Relaxed structures: P63/mmc Mg(0001) on I4/mmm ZrH2(101)

12 cells of Mg(0001) on 10 of ZrH2(101), with [1-210] along [15-1]; the film is strained by +0.4% and −3.6% in the plane and +0.8% along its normal. The learned potential PET-MAD placed the film on the substrate, for up to three pairs of terminations. DFT then relaxed up to 6 Å on each side of the interface, with the rest of the substrate held and the rest of the film rigid, and the same atoms of each slab alone.

The interface (H80Mg60Zr40), relaxed in r2SCAN+rVV10:
180
Lattice="-7.0255 -5.9639 0 9.6246 -5.9639 0 0 0 35.84" pbc="T T F"
H 0.199 -10.439 6.708
H 3.529 -10.439 6.708
H -4.613 -7.457 6.708
H -1.283 -7.457 6.708
H 2.047 -7.457 6.708
H 5.377 -7.457 6.708
H -2.765 -4.475 6.708
H 0.565 -4.475 6.708
H 3.895 -4.475 6.708
H -0.918 -1.493 6.708
Zr 1.896 -9.432 7.573
Zr 5.226 -9.432 7.573
Zr -2.916 -6.45 7.573
Zr 0.414 -6.45 7.573
Zr 3.744 -6.45 7.573
Zr 7.074 -6.45 7.573
Zr -1.069 -3.468 7.573
Zr 2.261 -3.468 7.573
Zr 5.591 -3.468 7.573
Zr 0.779 -0.486 7.573
H 0.216 -8.393 8.233
H 3.546 -8.393 8.233
H -4.596 -5.411 8.233
H -1.266 -5.411 8.233
H 2.064 -5.411 8.233
H 5.394 -5.411 8.233
H 8.724 -5.411 8.233
H -2.749 -2.429 8.233
H 0.581 -2.429 8.233
H 3.911 -2.429 8.233
H 1.67 -9.294 9.602
H 5 -9.294 9.602
H -3.143 -6.312 9.602
H 0.187 -6.312 9.602
H 3.518 -6.312 9.602
H 6.848 -6.312 9.602
H -1.295 -3.33 9.602
H 2.035 -3.33 9.602
H 5.365 -3.33 9.602
H 0.553 -0.348 9.602
Zr -0.003 -8.256 10.359
Zr 3.327 -8.256 10.359
Zr 6.657 -8.256 10.359
Zr -4.815 -5.274 10.359
Zr -1.485 -5.274 10.359
Zr 1.845 -5.274 10.359
Zr 5.175 -5.274 10.359
Zr 8.505 -5.274 10.359
Zr 0.362 -2.292 10.359
Zr 3.693 -2.292 10.359
H 3.146 -10.206 11.041
H -1.667 -7.224 11.041
H 1.663 -7.224 11.041
H 4.993 -7.224 11.041
H -3.149 -4.243 11.041
H 0.181 -4.243 11.041
H 3.511 -4.243 11.041
H 6.841 -4.243 11.041
H -1.301 -1.261 11.041
H 2.029 -1.261 11.041
H 1.302 -11.112 12.428
H -0.186 -8.136 12.43
H 3.153 -8.133 12.431
H 6.478 -8.142 12.429
H -4.995 -5.161 12.431
H -1.675 -5.166 12.427
H 1.663 -5.16 12.426
H 4.999 -5.156 12.429
H 0.18 -2.178 12.424
H 3.504 -2.188 12.429
Zr -0.377 -10.071 13.125
Zr 2.96 -10.072 13.119
Zr -1.874 -7.106 13.116
Zr 1.471 -7.101 13.117
Zr 4.807 -7.098 13.124
Zr 8.132 -7.094 13.113
Zr -3.343 -4.122 13.124
Zr -0.022 -4.125 13.105
Zr 3.317 -4.13 13.124
Zr 1.835 -1.141 13.119
H 1.318 -9.055 13.834
H 4.649 -9.061 13.842
H -6.827 -6.073 13.812
H -3.509 -6.088 13.842
H -0.182 -6.091 13.809
H 3.162 -6.09 13.839
H 6.489 -6.078 13.826
H -1.657 -3.1 13.82
H 1.668 -3.112 13.815
H 4.996 -3.103 13.841
H -0.47 -9.955 15.219
H 2.921 -10 15.215
H -1.964 -7.062 15.192
H 1.385 -7.06 15.193
H 4.751 -7.045 15.229
H 8.046 -7.014 15.207
H -3.369 -4.102 15.199
H -0.133 -4.107 15.171
H 3.189 -4.099 15.223
H 1.741 -1.099 15.209
Zr 1.239 -8.976 15.947
Zr -0.297 -6.056 15.917
Zr -6.921 -5.986 15.906
Zr 6.404 -5.918 15.919
Zr 1.494 -3.081 15.905
Zr -1.731 -3.024 15.925
Zr 4.67 -9.031 15.954
Zr 3.042 -6.091 15.951
Zr -3.591 -6.047 15.969
Zr 4.835 -3.018 15.956
H -0.431 -8.004 16.533
H -1.901 -5.013 16.535
H 1.385 -5.038 16.53
H -0.078 -1.973 16.53
H 1.095 -10.922 16.552
H 2.992 -8.05 16.574
H 6.297 -7.915 16.559
H -5.219 -5.032 16.556
H 4.721 -5.004 16.562
H 3.168 -2.067 16.567
Mg 1.42 -10.66 18.621
Mg -1.985 -6.595 18.641
Mg -5.273 -5.476 18.611
Mg 0.269 -4.472 18.575
Mg 2.741 -2.416 18.627
Mg -0.466 -1.645 18.584
Mg 3.56 -8.413 18.7
Mg 0.859 -7.394 18.65
Mg -2.929 -3.738 18.682
Mg 6.077 -6.795 18.818
Mg 5.738 -3.667 18.8
Mg 3.255 -5.341 18.886
Mg 2.732 -11.797 21.244
Mg 5.023 -9.73 21.245
Mg -3.863 -6.721 21.224
Mg 0.867 -2.827 21.215
Mg 2.021 -8.81 21.265
Mg -0.874 -7.802 21.292
Mg 4.388 -6.797 21.346
Mg 1.447 -5.8 21.299
Mg 6.778 -4.895 21.318
Mg -1.501 -4.812 21.253
Mg 3.829 -3.774 21.331
Mg -2.164 -1.895 21.284
Mg 1.502 -10.515 23.839
Mg 3.843 -8.527 23.839
Mg 0.852 -7.533 23.839
Mg -2.14 -6.539 23.839
Mg 6.185 -6.539 23.839
Mg -5.131 -5.545 23.839
Mg 3.194 -5.545 23.839
Mg 0.202 -4.551 23.839
Mg -2.79 -3.557 23.839
Mg 5.536 -3.557 23.839
Mg 2.544 -2.563 23.839
Mg -0.448 -1.569 23.839
Mg 2.74 -11.788 26.452
Mg 5.082 -9.8 26.452
Mg 2.09 -8.806 26.452
Mg -0.902 -7.812 26.452
Mg 7.423 -7.812 26.452
Mg -3.893 -6.818 26.452
Mg 4.432 -6.818 26.452
Mg 1.44 -5.824 26.452
Mg -1.551 -4.83 26.452
Mg 6.774 -4.83 26.452
Mg 3.782 -3.837 26.452
Mg 0.79 -2.843 26.452
Mg 1.499 -10.518 29.086
Mg 3.841 -8.53 29.086
Mg 0.849 -7.536 29.086
Mg -2.142 -6.542 29.086
Mg 6.183 -6.542 29.086
Mg -5.134 -5.548 29.086
Mg 3.191 -5.548 29.086
Mg 0.2 -4.554 29.086
Mg -2.792 -3.56 29.086
Mg 5.533 -3.56 29.086
Mg 2.542 -2.566 29.086
Mg -0.45 -1.572 29.086

The strained slab of P63/mmc Mg(0001) alone (Mg60), relaxed in r2SCAN+rVV10:
60
Lattice="-7.0255 -5.9639 0 9.6246 -5.9639 0 0 0 24" pbc="T T F"
Mg 1.501 -10.536 6.758
Mg 3.841 -8.545 6.76
Mg 0.844 -7.553 6.76
Mg -2.144 -6.557 6.762
Mg 6.183 -6.558 6.759
Mg -5.134 -5.562 6.759
Mg 3.192 -5.564 6.762
Mg 0.2 -4.57 6.757
Mg -2.792 -3.576 6.761
Mg 5.537 -3.575 6.759
Mg 2.544 -2.583 6.753
Mg -0.45 -1.588 6.758
Mg 2.751 -11.783 9.393
Mg 5.095 -9.793 9.393
Mg 2.101 -8.802 9.392
Mg -0.893 -7.807 9.396
Mg 7.435 -7.806 9.394
Mg -3.887 -6.814 9.393
Mg 4.444 -6.813 9.394
Mg 1.451 -5.822 9.393
Mg -1.542 -4.827 9.393
Mg 6.785 -4.826 9.392
Mg 3.792 -3.831 9.39
Mg 0.801 -2.841 9.39
Mg 1.502 -10.531 11.999
Mg 3.844 -8.543 11.999
Mg 0.852 -7.549 11.999
Mg -2.139 -6.555 11.999
Mg 6.186 -6.555 11.999
Mg -5.131 -5.561 11.999
Mg 3.194 -5.561 11.999
Mg 0.202 -4.567 11.999
Mg -2.789 -3.573 11.999
Mg 5.536 -3.573 11.999
Mg 2.544 -2.579 11.999
Mg -0.447 -1.585 11.999
Mg 2.74 -11.804 14.612
Mg 5.082 -9.816 14.612
Mg 2.09 -8.822 14.612
Mg -0.901 -7.828 14.612
Mg 7.424 -7.828 14.612
Mg -3.893 -6.834 14.612
Mg 4.432 -6.834 14.612
Mg 1.441 -5.84 14.612
Mg -1.551 -4.846 14.612
Mg 6.774 -4.846 14.612
Mg 3.782 -3.852 14.612
Mg 0.791 -2.858 14.612
Mg 1.499 -10.534 17.247
Mg 3.841 -8.546 17.247
Mg 0.85 -7.552 17.247
Mg -2.142 -6.558 17.247
Mg 6.183 -6.558 17.247
Mg -5.134 -5.564 17.247
Mg 3.192 -5.564 17.247
Mg 0.2 -4.57 17.247
Mg -2.792 -3.576 17.247
Mg 5.533 -3.576 17.247
Mg 2.542 -2.582 17.247
Mg -0.45 -1.588 17.247
